Relaxed structures: Pm-3m ScPt(110) on Fd-3m LiGa(100)

6 cells of ScPt(110) on 5 of LiGa(100), with [001] along [01-3]; the film is strained by +4.6% and −1.4% in the plane and −0.7% along its normal. The learned potential PET-MAD placed the film on the substrate, for up to three pairs of terminations. DFT then relaxed up to 6 Å on each side of the interface, with the rest of the substrate held and the rest of the film rigid, and the same atoms of each slab alone.

The interface (40 Ga, 40 Li, 30 Pt and 30 Sc atoms), relaxed in r2SCAN+rVV10:
140
Lattice="4.341 8.682 0 -8.682 4.341 0 0 0 35.84" pbc="T T F"
Li -6.506 4.336 6.659
Li -2.165 4.336 6.659
Li -6.506 8.677 6.659
Li -2.165 8.677 6.659
Li 2.176 8.677 6.659
Ga -4.341 2.173 7.077
Ga 0 2.173 7.077
Ga -4.341 6.514 7.077
Ga 0 6.514 7.077
Ga -4.341 10.855 7.077
Li -2.169 2.171 8.624
Ga -8.681 4.341 8.576
Ga -4.34 4.341 8.576
Ga 0.002 4.341 8.576
Li -6.51 6.512 8.624
Li -2.169 6.512 8.624
Li 2.172 6.512 8.624
Ga -4.34 8.682 8.576
Ga 0.002 8.682 8.576
Li -2.169 10.853 8.624
Li -4.338 2.172 10.168
Li 0.003 2.172 10.168
Ga -6.511 4.34 10.198
Ga -2.17 4.34 10.198
Ga 2.171 4.34 10.198
Li -4.338 6.513 10.168
Li 0.003 6.513 10.168
Ga -2.17 8.681 10.198
Ga 2.171 8.681 10.198
Li -4.338 10.854 10.168
Li 0.001 0.001 11.731
Ga -2.17 2.17 11.749
Li -4.34 4.342 11.731
Li 0.001 4.342 11.731
Ga -6.511 6.511 11.749
Ga -2.17 6.511 11.749
Ga 2.171 6.511 11.749
Li -4.34 8.683 11.731
Li 0.001 8.683 11.731
Ga -2.17 10.852 11.749
Ga -0.004 2.216 13.3
Li -6.478 4.375 13.285
Li 2.151 4.407 13.328
Ga -4.269 6.498 13.348
Ga -0.026 6.504 13.263
Li -2.16 8.595 13.334
Li 2.167 8.639 13.327
Ga -0.008 10.826 13.257
Ga -4.374 10.863 13.289
Li -2.145 4.409 13.352
Li -2.267 2.197 14.833
Ga -8.651 4.373 14.762
Li -6.503 6.611 14.827
Ga 0.004 8.646 14.844
Ga -4.333 8.743 14.827
Li -2.144 10.858 14.768
Ga -4.314 4.242 14.865
Ga 0.003 4.412 14.948
Li 1.86 6.498 15.089
Li -1.787 6.438 15.238
Li -0.046 2.183 16.206
Li -4.33 6.51 16.177
Ga -6.521 4.369 16.304
Ga 2.24 8.689 16.299
Li -4.277 10.917 16.297
Ga -2.16 8.738 16.4
Ga -6.449 8.736 16.468
Ga -2.228 4.177 16.622
Li -0.112 10.792 16.55
Li 0.079 8.056 17.629
Li 0.022 0.182 17.834
Ga -6.357 6.645 17.793
Ga -2.473 6.4 17.895
Ga 2.47 6.641 17.942
Ga -2.372 1.852 18.01
Li 0.056 5.402 17.951
Li -4.121 8.68 17.972
Li -4.807 4.482 18.145
Ga -2.307 10.885 18.105
Li -0.119 2.944 18.554
Pt -4.331 6.634 19.685
Sc -2.778 3.962 20.038
Sc -6.098 8.796 19.988
Sc 0.053 9.739 20.069
Pt -1.165 1.122 20.19
Pt 1.28 7.17 20.15
Sc -4.394 11.57 20.171
Pt -5.897 3.33 20.324
Sc -7.089 5.774 20.251
Pt -2.799 9.238 20.251
Sc -1.432 6.834 20.36
Pt -0.137 4.389 20.483
Pt -3.501 2.367 22.304
Sc -3.68 7.746 22.334
Sc -0.696 2.679 22.412
Pt -7.953 4.403 22.445
Sc -4.999 4.863 22.385
Pt -6.391 7.382 22.402
Pt -0.478 8.298 22.407
Sc 2.223 8.516 22.408
Pt -5.125 10.203 22.372
Pt -2.241 5.174 22.52
Sc 0.748 5.693 22.506
Sc -2.159 10.608 22.479
Pt -1.525 1.305 24.72
Pt -5.866 3.475 24.72
Sc -2.972 3.837 24.72
Pt -0.078 4.199 24.72
Sc -7.313 6.008 24.72
Pt -4.419 6.369 24.72
Sc -1.525 6.731 24.72
Pt 1.369 7.093 24.72
Sc -5.866 8.902 24.72
Pt -2.972 9.263 24.72
Sc -0.078 9.625 24.72
Sc -4.419 11.796 24.72
Pt -3.697 2.39 27.043
Sc -0.802 2.752 27.002
Pt -8.038 4.561 27.043
Sc -5.143 4.922 27.002
Pt -2.25 5.284 27.043
Sc 0.645 5.646 27.002
Pt -6.591 7.455 27.043
Sc -3.696 7.816 27.002
Pt -0.803 8.178 27.043
Sc 2.092 8.54 27.002
Pt -5.144 10.349 27.043
Sc -2.249 10.71 27.002
Pt -1.529 1.306 29.092
Pt -5.87 3.477 29.092
Pt -0.082 4.2 29.092
Pt -4.423 6.371 29.092
Pt 1.365 7.094 29.092
Pt -2.976 9.265 29.092
Sc -2.975 3.839 29.272
Sc -7.316 6.01 29.272
Sc -1.528 6.733 29.272
Sc -5.869 8.904 29.272
Sc -0.081 9.627 29.272
Sc -4.422 11.798 29.272

The strained slab of Pm-3m ScPt(110) alone (30 Pt and 30 Sc atoms), relaxed in r2SCAN+rVV10:
60
Lattice="4.341 8.682 0 -8.682 4.341 0 0 0 22.4" pbc="T T F"
Sc -2.915 3.849 6.649
Sc -5.803 8.912 6.649
Sc -0.016 9.636 6.648
Sc -7.258 6.021 6.658
Sc -1.471 6.745 6.658
Sc -4.364 11.808 6.651
Pt -1.467 1.313 6.832
Pt -5.802 3.483 6.831
Pt -0.011 4.209 6.835
Pt -4.354 6.375 6.831
Pt 1.436 7.099 6.831
Pt -2.909 9.273 6.831
Pt -3.603 2.384 8.879
Sc -0.748 2.763 8.923
Pt -7.947 4.552 8.88
Sc -5.089 4.936 8.92
Pt -2.156 5.27 8.881
Sc 0.701 5.66 8.922
Pt -6.492 7.454 8.879
Sc -3.637 7.826 8.921
Pt -0.705 8.183 8.881
Sc 2.147 8.551 8.921
Pt -5.046 10.338 8.881
Sc -2.193 10.724 8.92
Pt -1.59 1.378 11.2
Pt -5.931 3.548 11.2
Sc -3.037 3.91 11.2
Pt -0.143 4.272 11.2
Sc -7.378 6.08 11.2
Pt -4.484 6.442 11.2
Sc -1.59 6.804 11.2
Pt 1.304 7.166 11.2
Sc -5.931 8.974 11.2
Pt -3.037 9.336 11.2
Sc -0.143 9.698 11.2
Sc -4.484 11.868 11.2
Pt -3.762 2.463 13.524
Sc -0.866 2.825 13.482
Pt -8.103 4.634 13.524
Sc -5.207 4.995 13.482
Pt -2.315 5.357 13.524
Sc 0.581 5.719 13.482
Pt -6.656 7.528 13.524
Sc -3.76 7.889 13.482
Pt -0.868 8.251 13.524
Sc 2.028 8.613 13.482
Pt -5.209 10.422 13.524
Sc -2.313 10.783 13.482
Pt -1.593 1.379 15.572
Pt -5.934 3.55 15.572
Pt -0.146 4.273 15.572
Pt -4.487 6.444 15.572
Pt 1.301 7.167 15.572
Pt -3.04 9.338 15.572
Sc -3.04 3.912 15.752
Sc -7.381 6.083 15.752
Sc -1.593 6.806 15.752
Sc -5.934 8.977 15.752
Sc -0.146 9.7 15.752
Sc -4.487 11.871 15.752
